Relaxed structures from a DFT study of AlMe2(OiPr) adsorbed on bare TiN(100)

They can include metastable forms and reference structures, such as a clean host or a free molecule. Learned potentials proposed many of the starting structures, and made any amorphous part.

A slab (52 N and 52 Ti atoms), relaxed in vdW-DF2 with the first 52 atoms held:
104
Lattice="11.0371 0 0 0 11.0371 0 0 0 30.744" pbc="T T F"
N 0 0 5.124
Ti 2.122 0.424 5.124
N 4.245 0.849 5.124
Ti 6.367 1.274 5.124
N 8.491 1.698 5.124
Ti 10.613 2.122 5.124
N 1.698 2.547 5.124
Ti 3.821 2.972 5.124
N 5.943 3.396 5.124
Ti 8.065 3.821 5.124
N 10.188 4.245 5.124
Ti 1.274 4.67 5.124
N 3.396 5.094 5.124
Ti 5.519 5.519 5.124
N 7.641 5.943 5.124
Ti 9.763 6.367 5.124
N 0.849 6.792 5.124
Ti 2.972 7.217 5.124
N 5.094 7.641 5.124
Ti 7.217 8.065 5.124
N 9.339 8.491 5.124
Ti 0.424 8.915 5.124
N 2.547 9.339 5.124
Ti 4.67 9.763 5.124
N 6.792 10.188 5.124
Ti 8.915 10.613 5.124
Ti 0 0 7.288
N 2.122 0.424 7.288
Ti 4.245 0.849 7.288
N 6.367 1.274 7.288
Ti 8.491 1.698 7.288
N 10.613 2.122 7.288
Ti 1.698 2.547 7.288
N 3.821 2.972 7.288
Ti 5.943 3.396 7.288
N 8.065 3.821 7.288
Ti 10.188 4.245 7.288
N 1.274 4.67 7.288
Ti 3.396 5.094 7.288
N 5.519 5.519 7.288
Ti 7.641 5.943 7.288
N 9.763 6.367 7.288
Ti 0.849 6.792 7.288
N 2.972 7.217 7.288
Ti 5.094 7.641 7.288
N 7.217 8.065 7.288
Ti 9.339 8.491 7.288
N 0.424 8.915 7.288
Ti 2.547 9.339 7.288
N 4.67 9.763 7.288
Ti 6.792 10.188 7.288
N 8.915 10.613 7.288
Ti 2.123 0.424 9.448
Ti 6.368 1.274 9.447
Ti 10.613 2.123 9.448
Ti 3.821 2.972 9.448
Ti 8.065 3.821 9.448
Ti 1.273 4.67 9.447
Ti 5.519 5.519 9.448
Ti 9.764 6.368 9.448
Ti 2.972 7.216 9.447
Ti 7.217 8.066 9.448
Ti 0.424 8.915 9.448
Ti 4.67 9.764 9.448
Ti 8.915 10.613 9.448
N 0 0 9.48
N 4.245 0.849 9.479
N 8.49 1.698 9.48
N 1.698 2.547 9.479
N 5.943 3.396 9.48
N 10.188 4.245 9.479
N 3.396 5.094 9.48
N 7.641 5.943 9.48
N 0.849 6.792 9.479
N 5.094 7.641 9.48
N 9.339 8.49 9.48
N 2.547 9.339 9.48
N 6.792 10.188 9.48
Ti 0 0 11.516
Ti 4.245 0.849 11.516
Ti 8.49 1.698 11.516
Ti 1.698 2.547 11.516
Ti 5.943 3.396 11.516
Ti 10.188 4.245 11.516
Ti 3.396 5.094 11.516
Ti 7.641 5.943 11.516
Ti 0.849 6.792 11.516
Ti 5.094 7.641 11.516
Ti 9.339 8.49 11.516
Ti 2.547 9.339 11.516
Ti 6.792 10.188 11.516
N 2.123 0.424 11.652
N 6.368 1.274 11.652
N 10.613 2.123 11.652
N 3.821 2.972 11.652
N 8.066 3.821 11.652
N 1.273 4.67 11.652
N 5.518 5.519 11.652
N 9.764 6.368 11.652
N 2.972 7.216 11.652
N 7.216 8.066 11.652
N 0.424 8.915 11.652
N 4.67 9.764 11.652
N 8.915 10.613 11.652
